Relaxed structures from a DFT study of interstitial H near the interface of SiO2 on the polar faces of GaN

They can include metastable forms and reference structures, such as a clean host or a free molecule. Learned potentials proposed many of the starting structures, and made any amorphous part.

A periodic cell (Ga79H7N75O73Si33, net moment 1 μB), relaxed in HSE06:
267
Lattice="11.4786 0 0 -0.4415 11.4701 0 0.483 -0.349 25.1699" pbc="T T T"
N 2.303 8.856 0.442
N 8.457 7.213 0.509
N 4.591 11.122 0.614
N 9.379 4.19 0.701
N 6.245 4.886 0.747
N 3.223 5.738 0.718
N 0.119 6.487 0.72
N 5.408 8.018 0.694
N 10.708 9.572 0.828
N 1.888 0.467 0.854
N 10.311 1.195 0.909
N 7.191 1.932 0.903
N 1.009 3.473 0.853
N 7.717 10.361 0.852
N 4.108 2.727 0.972
Ga 4.071 9.355 1.223
Ga 8.01 5.44 1.261
Ga 1.882 7.069 1.264
Ga 10.254 7.743 1.252
Ga 7.194 8.556 1.324
Ga 1.027 10.095 1.319
Ga 6.755 0.121 1.392
Ga 3.716 0.889 1.36
Ga 8.972 2.437 1.434
Ga 2.761 4.001 1.438
Ga 11.121 4.745 1.36
Ga 4.996 6.208 1.373
Ga 0.561 1.709 1.502
Ga 5.876 3.193 1.529
Ga 9.453 10.896 1.496
N 8.055 5.5 3.249
N 1.899 7.052 3.244
N 10.248 7.78 3.238
N 4.087 9.323 3.222
N 6.746 0.125 3.349
N 3.673 0.895 3.337
N 11.143 4.727 3.315
N 4.983 6.26 3.313
N 7.182 8.543 3.273
N 1.017 10.074 3.281
N 0.578 1.682 3.421
N 8.946 2.437 3.383
N 5.864 3.197 3.441
N 2.762 3.982 3.371
N 9.414 10.848 3.418
Ga 9.37 4.24 3.948
Ga 3.213 5.775 3.947
Ga 0.12 6.527 3.891
Ga 8.5 7.268 3.922
Ga 5.409 8.054 3.921
Ga 2.344 8.82 3.929
Ga 10.738 9.542 3.946
Ga 1.906 0.38 3.966
Ga 10.283 1.173 4.023
Ga 7.186 1.905 4.009
Ga 4.079 2.685 4.003
Ga 0.994 3.479 3.997
Ga 6.314 5.003 3.979
Ga 7.631 10.319 3.969
Ga 4.539 11.083 3.961
N 1.89 0.38 5.919
N 7.167 1.914 5.944
N 0.992 3.463 5.928
N 9.363 4.222 5.891
N 6.305 5.004 5.927
N 3.229 5.762 5.893
N 0.14 6.526 5.856
N 8.486 7.292 5.876
N 5.417 8.051 5.894
N 2.347 8.83 5.891
N 10.743 9.552 5.899
N 7.63 10.326 5.925
N 4.54 11.089 5.925
N 10.283 1.158 5.969
N 4.073 2.694 5.953
Ga 8.934 2.444 6.531
Ga 11.138 4.735 6.522
Ga 1.907 7.038 6.497
Ga 10.264 7.781 6.528
Ga 9.411 10.814 6.542
Ga 6.75 0.128 6.564
Ga 3.646 0.893 6.552
Ga 0.59 1.672 6.563
Ga 5.855 3.218 6.552
Ga 2.745 3.995 6.553
Ga 8.059 5.511 6.582
Ga 4.983 6.271 6.568
Ga 7.178 8.551 6.562
Ga 4.107 9.311 6.57
Ga 1.01 10.079 6.57
H 9.809 6.012 7.465
N 1.924 7.041 8.428
N 6.761 0.133 8.521
N 3.64 0.895 8.504
N 0.606 1.66 8.521
N 8.918 2.45 8.46
N 5.84 3.222 8.5
N 2.718 4.004 8.495
N 11.151 4.697 8.488
N 4.982 6.267 8.532
N 10.263 7.813 8.507
N 7.193 8.552 8.53
N 4.124 9.309 8.546
N 1.015 10.088 8.548
N 9.431 10.809 8.493
N 8.011 5.5 8.572
Ga 10.265 1.171 9.009
Ga 0.161 6.518 9.004
Ga 7.16 1.943 9.125
Ga 4.048 2.721 9.057
Ga 9.366 4.211 9.133
Ga 2.329 8.79 9.136
Ga 4.543 11.127 9.118
Ga 1.907 0.389 9.223
Ga 0.985 3.443 9.192
Ga 6.245 4.975 9.246
Ga 3.209 5.768 9.172
Ga 8.503 7.283 9.203
Ga 5.457 8.019 9.2
Ga 10.749 9.556 9.213
Ga 7.671 10.336 9.161
N 10.23 1.18 10.886
N 3.983 2.753 10.941
N 0.218 6.516 10.868
N 7.121 1.952 11.073
N 9.352 4.201 11.068
N 3.222 5.761 11.096
N 2.369 8.796 11.085
N 7.738 10.364 11.108
N 4.53 11.145 11.101
N 0.895 3.422 11.212
N 8.504 7.267 11.178
N 5.48 8.046 11.22
N 1.926 0.4 11.28
N 6.208 4.949 11.257
N 10.789 9.485 11.251
Ga 4.124 9.335 11.46
Ga 11.1 4.837 11.601
Ga 6.795 0.155 11.689
Ga 3.743 1.042 11.726
Ga 0.43 1.566 11.698
Ga 8.918 2.409 11.656
Ga 5.714 3.112 11.721
Ga 10.344 7.593 11.664
Ga 9.534 10.906 11.671
Ga 2.715 3.994 11.785
Ga 8.013 5.444 11.767
Ga 1.891 6.996 11.778
Ga 7.264 8.618 11.881
Ga 1.095 10.029 11.919
Ga 4.906 6.264 11.958
O 10.622 6.037 13.053
O 10.959 0.335 13.173
O 4.872 2.051 13.202
H 2.732 3.932 13.314
H 1.672 6.935 13.291
O 6.646 -0.153 13.431
O 8.947 1.994 13.419
O 8.183 5.3 13.556
O 7.395 8.951 13.67
O 1.482 9.764 13.662
O 4.78 6.382 13.782
Si 9.825 0.931 14.241
Si 9.6 5.573 14.242
Si 7.072 10.369 14.39
O 8.5 11.125 14.727
Si 4.947 2.419 14.807
O 6.049 3.625 14.885
O 3.144 8.061 14.93
O 10.139 4.249 14.967
Si 2.38 9.483 14.952
O 3.547 10.619 14.974
Si 3.921 6.66 15.12
O 3.498 2.905 15.33
O 2.811 5.471 15.313
O 9.612 6.818 15.276
O 10.581 1.678 15.456
O 5.412 1.19 15.734
O 0.973 3.495 15.686
O 6.109 10.25 15.7
Si 10.886 3.199 15.934
Si 2.484 4.014 15.928
O 7.366 5.822 16.036
Si 4.739 11.072 15.978
Si 6.771 4.298 16.172
O 1.517 9.563 16.302
Si 8.513 6.926 16.442
O 4.78 6.759 16.533
O 7.898 3.281 16.71
O 8.181 8.501 16.671
O 10.488 9.85 16.858
O 5.622 4.426 17.309
O 10.342 3.334 17.47
O 2.617 4.111 17.511
Si 0.481 9.576 17.51
Si 9.013 9.631 17.496
O 4.251 10.795 17.493
O 8.104 10.954 17.688
Si 5.267 5.918 17.854
O 9.11 6.446 17.865
Si 8.815 3.187 18.049
O 0.524 8.152 18.301
O 0.892 10.78 18.53
O 6.598 6.411 18.686
O 8.569 1.803 18.824
Si 2.745 4.853 18.919
O 4.06 5.805 18.915
Si 4.883 -0.195 19.026
Si 8.01 0.302 18.997
O 9.376 9.187 19.015
O 8.354 4.345 19.095
Si 8.13 5.952 19.06
O 6.423 0.256 19.161
O 1.457 5.787 19.21
O 3.995 1.138 19.282
Si 0.987 7.286 19.593
O 2.905 3.637 19.948
O 4.027 10.029 20.004
Si 1.193 -0.154 20.058
O 2.264 8.031 20.239
O 1.648 1.383 20.277
Si 3.127 2.081 20.283
O 8.156 11.073 20.341
O 8.598 6.609 20.45
Si 9.433 10.094 20.362
O 10.698 11.086 20.491
O 11.226 7.126 20.646
Si 2.869 9.359 20.936
O 1.683 10.449 21.044
Si 9.764 7.354 21.291
O 9.474 8.938 21.474
O 3.956 2.179 21.663
O 5.351 0.04 22.349
O 3.243 8.918 22.46
Si 4.828 1.477 22.807
O 9.647 6.754 22.816
O 5.725 8.961 23.422
O 4.933 4.495 23.497
O 11.059 4.603 23.546
O 1.135 7.644 23.52
O 6.033 2.248 23.573
O 9.794 2.236 23.618
O 8.365 4.413 23.64
O 2.337 5.041 23.565
O 1.122 1.177 23.743
O 6.972 6.568 23.66
O 7.787 -0.247 23.821
O 4.272 6.919 23.814
O 8.315 8.639 23.836
Si 2.303 8.696 23.782
Ga 5.602 10.701 23.79
O 9.907 10.652 23.839
Ga 0.774 5.896 23.93
Si 8.525 7.055 23.94
O 1.666 10.198 23.877
O 3.697 1.04 23.953
Si 9.795 3.773 24.048
Ga 6.605 4.006 23.965
Ga 10.856 0.892 24.105
Si 3.783 5.387 24.092
Si 5.735 7.56 24.095
Si 2.318 0.275 24.265
Si 8.443 10.169 24.255
H 7.641 1.547 25.049
H 1.504 3.067 25.001
H 11.136 9.347 24.983
H 4.672 2.392 25.128

A periodic cell (Ga79H7N75O73Si33, charge -1), relaxed in HSE06:
267
Lattice="11.4786 0 0 -0.4415 11.4701 0 0.483 -0.349 25.1699" pbc="T T T"
N 2.302 8.857 0.438
N 8.455 7.216 0.501
N 4.589 11.121 0.616
N 9.379 4.186 0.685
N 6.246 4.884 0.738
N 3.227 5.731 0.711
N 0.122 6.484 0.71
N 5.404 8.016 0.689
N 1.012 3.468 0.847
N 10.709 9.573 0.819
N 7.718 10.368 0.842
N 1.887 0.464 0.857
N 10.315 1.189 0.903
N 7.186 1.932 0.896
N 4.108 2.725 0.979
Ga 10.257 7.743 1.25
Ga 4.069 9.354 1.231
Ga 8.012 5.438 1.259
Ga 1.887 7.065 1.262
Ga 7.19 8.561 1.32
Ga 1.023 10.092 1.333
Ga 6.754 0.122 1.4
Ga 3.714 0.889 1.375
Ga 8.97 2.43 1.425
Ga 11.123 4.74 1.356
Ga 4.999 6.204 1.38
Ga 0.559 1.71 1.514
Ga 5.877 3.197 1.539
Ga 2.759 3.999 1.451
Ga 9.454 10.891 1.503
N 8.058 5.497 3.231
N 1.914 7.053 3.226
N 10.249 7.775 3.22
N 4.084 9.325 3.221
N 6.742 0.125 3.35
N 3.67 0.896 3.345
N 11.143 4.724 3.297
N 4.992 6.257 3.315
N 7.171 8.553 3.254
N 1.011 10.072 3.289
N 0.575 1.685 3.428
N 8.942 2.418 3.362
N 5.864 3.202 3.447
N 2.756 3.983 3.378
N 9.415 10.838 3.42
Ga 9.37 4.225 3.936
Ga 0.13 6.525 3.881
Ga 8.493 7.274 3.906
Ga 5.408 8.054 3.925
Ga 2.342 8.818 3.934
Ga 1.899 0.38 3.98
Ga 10.28 1.165 4.031
Ga 7.185 1.905 4.015
Ga 4.078 2.69 4.017
Ga 0.982 3.488 4.024
Ga 6.333 5.008 4.007
Ga 3.219 5.775 3.956
Ga 10.731 9.522 3.974
Ga 7.629 10.318 3.975
Ga 4.536 11.083 3.97
N 9.354 4.159 5.845
N 0.196 6.533 5.809
N 8.443 7.333 5.822
N 1.882 0.38 5.928
N 7.157 1.909 5.947
N 0.968 3.484 5.949
N 6.349 5.015 5.946
N 3.25 5.76 5.898
N 5.405 8.057 5.893
N 2.35 8.837 5.892
N 10.732 9.507 5.92
N 7.623 10.338 5.926
N 4.535 11.092 5.93
N 10.284 1.135 5.973
N 4.074 2.701 5.962
Ga 8.933 2.427 6.525
Ga 1.919 7.037 6.489
Ga 7.171 8.557 6.549
Ga 9.418 10.788 6.548
Ga 6.746 0.132 6.569
Ga 3.641 0.897 6.555
Ga 0.582 1.687 6.568
Ga 5.868 3.238 6.558
Ga 2.729 4 6.558
Ga 11.066 4.799 6.561
Ga 8.175 5.541 6.617
Ga 5.01 6.263 6.571
Ga 10.235 7.669 6.569
Ga 4.101 9.312 6.573
Ga 0.99 10.066 6.571
H 9.819 6.018 7.247
N 1.914 7.037 8.426
N 6.762 0.134 8.527
N 3.643 0.895 8.509
N 0.609 1.655 8.53
N 8.919 2.455 8.461
N 5.84 3.22 8.508
N 2.726 4 8.502
N 11.174 4.673 8.532
N 4.977 6.267 8.539
N 7.196 8.551 8.527
N 9.429 10.819 8.502
N 7.986 5.494 8.615
N 10.27 7.846 8.555
N 4.123 9.307 8.553
N 1.019 10.091 8.552
Ga 10.264 1.178 9.011
Ga 0.137 6.511 9
Ga 7.166 1.948 9.124
Ga 4.053 2.721 9.057
Ga 9.372 4.23 9.128
Ga 2.322 8.783 9.131
Ga 4.545 11.126 9.115
Ga 1.907 0.386 9.216
Ga 0.993 3.439 9.201
Ga 3.203 5.769 9.168
Ga 8.516 7.272 9.194
Ga 5.464 8.015 9.194
Ga 10.75 9.566 9.219
Ga 7.673 10.332 9.158
Ga 6.245 4.976 9.254
N 10.233 1.183 10.894
N 3.987 2.749 10.946
N 0.221 6.517 10.875
N 7.124 1.951 11.078
N 9.354 4.2 11.077
N 3.222 5.762 11.097
N 2.367 8.795 11.085
N 7.738 10.364 11.113
N 4.533 11.143 11.103
N 0.907 3.417 11.236
N 8.505 7.268 11.19
N 5.483 8.044 11.223
N 1.928 0.398 11.284
N 6.203 4.947 11.278
N 10.793 9.496 11.268
Ga 4.125 9.33 11.444
Ga 11.104 4.834 11.599
Ga 10.345 7.603 11.644
Ga 6.796 0.154 11.686
Ga 3.74 1.036 11.714
Ga 0.436 1.569 11.698
Ga 8.92 2.413 11.659
Ga 5.716 3.111 11.722
Ga 9.535 10.909 11.672
Ga 2.722 3.994 11.79
Ga 8.015 5.443 11.767
Ga 1.89 6.994 11.776
Ga 7.268 8.616 11.88
Ga 1.096 10.029 11.918
Ga 4.905 6.263 11.958
O 10.638 6.019 13.066
O 10.957 0.335 13.186
O 4.874 2.051 13.211
H 2.768 3.953 13.321
H 1.691 6.942 13.295
O 6.65 -0.139 13.436
O 8.947 2 13.428
O 8.185 5.301 13.564
O 7.388 8.957 13.675
O 1.485 9.764 13.666
O 4.773 6.389 13.79
Si 9.824 0.934 14.245
Si 9.605 5.571 14.241
Si 7.07 10.376 14.389
O 8.496 11.131 14.742
Si 4.946 2.42 14.809
O 6.047 3.627 14.896
O 10.127 4.254 14.998
O 3.142 8.067 14.959
Si 2.379 9.488 14.956
O 3.545 10.625 14.983
Si 3.918 6.662 15.126
O 3.498 2.906 15.34
O 2.807 5.476 15.33
O 9.61 6.82 15.277
O 10.577 1.678 15.469
O 5.41 1.196 15.746
O 0.97 3.495 15.697
O 6.108 10.255 15.704
Si 10.882 3.198 15.944
Si 2.482 4.014 15.933
O 7.362 5.824 16.047
Si 4.74 11.077 15.98
Si 6.772 4.298 16.178
O 1.512 9.575 16.305
Si 8.513 6.926 16.441
O 4.781 6.757 16.541
O 7.897 3.282 16.721
O 8.177 8.5 16.677
O 10.482 9.854 16.861
O 5.625 4.424 17.322
O 10.345 3.327 17.487
O 2.617 4.105 17.519
Si 0.477 9.582 17.51
Si 9.007 9.634 17.497
O 4.253 10.796 17.497
O 8.096 10.956 17.695
Si 5.267 5.917 17.859
O 9.109 6.446 17.866
Si 8.816 3.187 18.058
O 0.52 8.156 18.301
O 0.886 10.785 18.532
O 6.597 6.413 18.694
O 8.564 1.805 18.836
Si 2.744 4.852 18.922
O 4.06 5.803 18.922
Si 4.878 -0.193 19.029
Si 8.004 0.303 19.004
O 9.372 9.192 19.017
O 8.355 4.347 19.103
Si 8.131 5.954 19.063
O 6.418 0.26 19.171
O 1.457 5.79 19.207
O 3.989 1.141 19.28
Si 0.986 7.288 19.592
O 2.901 3.639 19.956
O 4.021 10.032 20.005
Si 1.188 -0.151 20.061
O 2.263 8.035 20.235
O 1.645 1.386 20.278
Si 3.125 2.082 20.288
O 8.15 11.071 20.346
O 8.598 6.615 20.449
Si 9.431 10.097 20.365
O 10.692 11.095 20.489
O 11.225 7.124 20.643
Si 2.866 9.36 20.941
O 1.677 10.448 21.042
Si 9.765 7.355 21.295
O 9.482 8.94 21.472
O 3.957 2.174 21.663
O 5.341 0.033 22.356
O 3.241 8.916 22.459
Si 4.825 1.472 22.813
O 9.643 6.756 22.815
O 5.72 8.959 23.418
O 4.936 4.493 23.483
O 11.054 4.61 23.527
O 1.139 7.642 23.511
O 6.033 2.245 23.567
O 9.809 2.236 23.598
O 8.362 4.399 23.62
O 2.34 5.038 23.555
O 1.127 1.172 23.733
O 6.973 6.572 23.655
O 7.782 -0.247 23.806
O 4.272 6.914 23.807
O 8.314 8.646 23.825
Si 2.303 8.695 23.788
Ga 5.598 10.697 23.801
O 9.903 10.658 23.82
Ga 0.777 5.892 23.931
Si 8.523 7.063 23.942
O 1.671 10.2 23.871
O 3.694 1.046 23.957
Si 9.796 3.771 24.036
Ga 6.605 4.003 23.968
Ga 10.862 0.892 24.108
Si 3.786 5.38 24.09
Si 5.732 7.559 24.096
Si 8.442 10.177 24.25
Si 2.318 0.275 24.273
H 7.625 1.546 25.043
H 1.513 3.055 24.997
H 11.14 9.353 24.976
H 4.667 2.39 25.135

A periodic cell (Ga79H7N75O73Si33, charge -1), relaxed in HSE06:
267
Lattice="11.4786 0 0 -0.4415 11.4701 0 0.483 -0.349 25.1699" pbc="T T T"
N 2.317 8.871 0.436
N 8.471 7.232 0.506
N 4.607 11.138 0.602
N 9.396 4.208 0.688
N 6.261 4.905 0.731
N 3.238 5.756 0.708
N 0.134 6.502 0.715
N 5.424 8.04 0.683
N 1.904 0.483 0.845
N 1.024 3.491 0.84
N 10.725 9.59 0.82
N 7.733 10.382 0.842
N 10.329 1.211 0.897
N 7.212 1.949 0.886
N 4.124 2.743 0.959
Ga 4.087 9.373 1.224
Ga 8.028 5.457 1.259
Ga 1.896 7.084 1.268
Ga 10.273 7.761 1.254
Ga 7.21 8.576 1.326
Ga 1.044 10.112 1.321
Ga 6.771 0.14 1.388
Ga 3.733 0.905 1.355
Ga 8.992 2.456 1.429
Ga 2.776 4.019 1.431
Ga 11.138 4.761 1.361
Ga 5.012 6.228 1.365
Ga 0.578 1.728 1.497
Ga 5.894 3.21 1.514
Ga 9.469 10.913 1.491
N 8.079 5.522 3.237
N 1.918 7.069 3.243
N 10.274 7.8 3.232
N 4.111 9.339 3.216
N 6.77 0.143 3.336
N 3.696 0.905 3.322
N 11.165 4.746 3.309
N 5.005 6.281 3.297
N 7.205 8.564 3.269
N 1.041 10.091 3.276
N 0.603 1.702 3.41
N 8.973 2.459 3.37
N 5.886 3.213 3.419
N 2.779 4.005 3.357
N 9.435 10.867 3.407
Ga 3.24 5.795 3.947
Ga 0.139 6.544 3.904
Ga 8.527 7.291 3.922
Ga 5.434 8.069 3.927
Ga 2.369 8.837 3.931
Ga 10.76 9.564 3.946
Ga 1.929 0.399 3.965
Ga 10.309 1.191 4.018
Ga 7.212 1.923 4
Ga 4.097 2.7 3.981
Ga 1.015 3.498 4
Ga 9.393 4.261 3.953
Ga 6.335 5.021 3.968
Ga 7.654 10.341 3.976
Ga 4.566 11.1 3.965
N 1.916 0.399 5.911
N 7.205 1.936 5.92
N 4.083 2.706 5.909
N 1.012 3.484 5.927
N 9.393 4.261 5.888
N 6.334 5.021 5.898
N 3.263 5.785 5.886
N 0.152 6.54 5.868
N 8.535 7.317 5.866
N 5.454 8.063 5.891
N 2.379 8.844 5.886
N 10.772 9.579 5.891
N 7.659 10.351 5.923
N 4.577 11.107 5.92
N 10.318 1.176 5.951
Ga 3.678 0.911 6.54
Ga 8.971 2.467 6.532
Ga 5.869 3.229 6.517
Ga 2.778 4.014 6.538
Ga 11.152 4.752 6.54
Ga 1.934 7.051 6.506
Ga 10.296 7.811 6.531
Ga 6.788 0.165 6.587
Ga 0.615 1.69 6.568
Ga 8.088 5.546 6.56
Ga 5.028 6.277 6.59
Ga 7.216 8.572 6.57
Ga 4.145 9.325 6.576
Ga 1.041 10.094 6.565
Ga 9.439 10.842 6.552
N 8.994 2.43 8.437
N 5.794 3.209 8.415
N 1.962 7.051 8.43
N 6.804 0.192 8.531
N 3.667 0.902 8.484
N 0.642 1.683 8.535
N 2.741 4.035 8.47
N 11.127 4.737 8.475
N 8.101 5.608 8.474
N 5.062 6.253 8.545
N 10.307 7.827 8.476
N 7.226 8.595 8.53
N 4.167 9.321 8.543
N 1.049 10.098 8.533
N 9.466 10.825 8.499
Ga 10.299 1.176 9.036
Ga 4.059 2.736 9.032
Ga 0.18 6.529 8.997
Ga 0.995 3.519 9.128
Ga 2.369 8.804 9.131
Ga 4.594 11.155 9.106
Ga 1.952 0.391 9.19
Ga 7.201 2.067 9.171
Ga 9.3 4.22 9.175
Ga 3.279 5.785 9.165
Ga 8.549 7.323 9.178
Ga 5.505 8.013 9.207
Ga 10.778 9.559 9.201
Ga 7.69 10.378 9.173
Ga 6.398 4.901 9.262
H 7.576 3.776 9.875
N 10.298 1.187 10.946
N 4.035 2.774 10.922
N 0.248 6.547 10.866
N 7.144 1.908 11.141
N 0.977 3.505 11.142
N 9.44 4.208 11.141
N 3.259 5.801 11.086
N 2.397 8.827 11.079
N 7.763 10.366 11.118
N 4.55 11.165 11.074
N 8.535 7.269 11.168
N 5.507 8.07 11.231
N 10.815 9.492 11.209
N 1.968 0.422 11.272
N 6.202 5 11.348
Ga 4.157 9.364 11.448
Ga 0.548 1.68 11.479
Ga 11.156 4.877 11.617
Ga 6.809 0.132 11.723
Ga 3.795 1.067 11.718
Ga 8.945 2.413 11.707
Ga 5.769 3.138 11.714
Ga 10.368 7.615 11.653
Ga 9.549 10.886 11.72
Ga 2.786 4.033 11.753
Ga 8.04 5.438 11.778
Ga 1.924 7.026 11.763
Ga 7.297 8.62 11.887
Ga 1.096 10.043 11.9
Ga 4.923 6.301 11.994
O 10.679 6.071 13.089
O 4.858 2.024 13.198
O 10.721 0.003 13.326
H 2.766 3.946 13.285
H 1.729 6.94 13.279
O 8.885 1.901 13.446
O 6.072 11.144 13.421
O 8.218 5.33 13.575
O 1.425 9.704 13.643
O 7.44 8.917 13.694
O 4.718 6.452 13.821
Si 9.643 5.572 14.249
Si 9.7 0.81 14.306
Si 6.971 10.284 14.435
Si 4.929 2.378 14.798
O 6.026 3.593 14.887
O 10.156 4.214 14.944
O 8.259 11.161 14.939
Si 2.288 9.472 14.961
O 3.436 10.626 14.983
O 3.041 8.047 15.051
Si 3.856 6.659 15.161
O 3.486 2.867 15.337
O 2.777 5.433 15.334
O 9.628 6.777 15.333
O 10.534 1.616 15.451
O 5.399 1.138 15.714
O 0.959 3.415 15.693
O 5.955 10.108 15.704
Si 10.86 3.133 15.911
Si 2.459 3.966 15.931
O 7.332 5.799 16.048
Si 4.653 11.031 15.971
Si 6.741 4.273 16.171
O 1.401 9.612 16.291
Si 8.486 6.892 16.452
O 4.728 6.73 16.574
O 7.869 3.258 16.711
O 8.125 8.462 16.673
O 10.391 9.878 16.881
O 5.592 4.392 17.312
O 10.315 3.288 17.453
O 2.59 4.061 17.52
Si 0.391 9.606 17.513
Si 8.917 9.617 17.5
O 4.171 10.806 17.499
O 7.967 10.904 17.716
Si 5.228 5.875 17.874
O 9.069 6.427 17.887
Si 8.792 3.152 18.042
O 0.461 8.179 18.301
O 0.811 10.804 18.539
O 6.558 6.359 18.718
O 8.533 1.769 18.821
Si 2.687 4.828 18.916
O 4.026 5.745 18.943
Si 4.803 -0.174 19.023
Si 7.925 0.288 19.013
O 9.294 9.173 19.02
O 8.34 4.307 19.098
Si 8.098 5.913 19.075
O 6.337 0.291 19.185
O 1.408 5.793 19.154
O 3.904 1.154 19.271
Si 0.944 7.287 19.566
O 2.785 3.63 19.976
O 3.952 10.053 20.004
Si 1.116 -0.169 20.079
O 2.236 8.008 20.215
O 1.591 1.356 20.343
Si 3.057 2.08 20.303
Si 9.357 10.082 20.363
O 8.071 11.052 20.356
O 8.57 6.568 20.467
O 10.614 11.085 20.496
O 11.195 7.119 20.632
Si 2.812 9.343 20.924
O 1.589 10.391 21.042
Si 9.735 7.339 21.286
O 9.426 8.92 21.467
O 3.941 2.187 21.649
O 5.349 0.055 22.342
O 3.225 8.908 22.437
Si 4.829 1.495 22.792
O 9.648 6.759 22.819
O 5.726 8.978 23.404
O 6.04 2.271 23.541
O 4.942 4.516 23.484
O 11.071 4.618 23.53
O 1.13 7.665 23.526
O 9.814 2.251 23.603
O 8.377 4.418 23.623
O 2.349 5.066 23.553
O 1.135 1.186 23.729
O 6.982 6.585 23.655
O 7.798 -0.235 23.802
O 4.284 6.939 23.807
Si 2.308 8.706 23.781
O 8.319 8.655 23.834
Ga 5.611 10.718 23.782
O 9.916 10.666 23.822
O 3.705 1.067 23.945
Ga 0.782 5.911 23.931
Si 8.533 7.072 23.945
O 1.692 10.216 23.867
Si 9.809 3.787 24.038
Ga 6.615 4.025 23.955
Ga 10.87 0.905 24.099
Si 3.795 5.408 24.085
Si 5.747 7.582 24.089
Si 8.454 10.186 24.248
Si 2.332 0.293 24.261
H 7.669 1.56 25.033
H 1.516 3.085 24.989
H 11.154 9.361 24.976
H 4.68 2.406 25.115
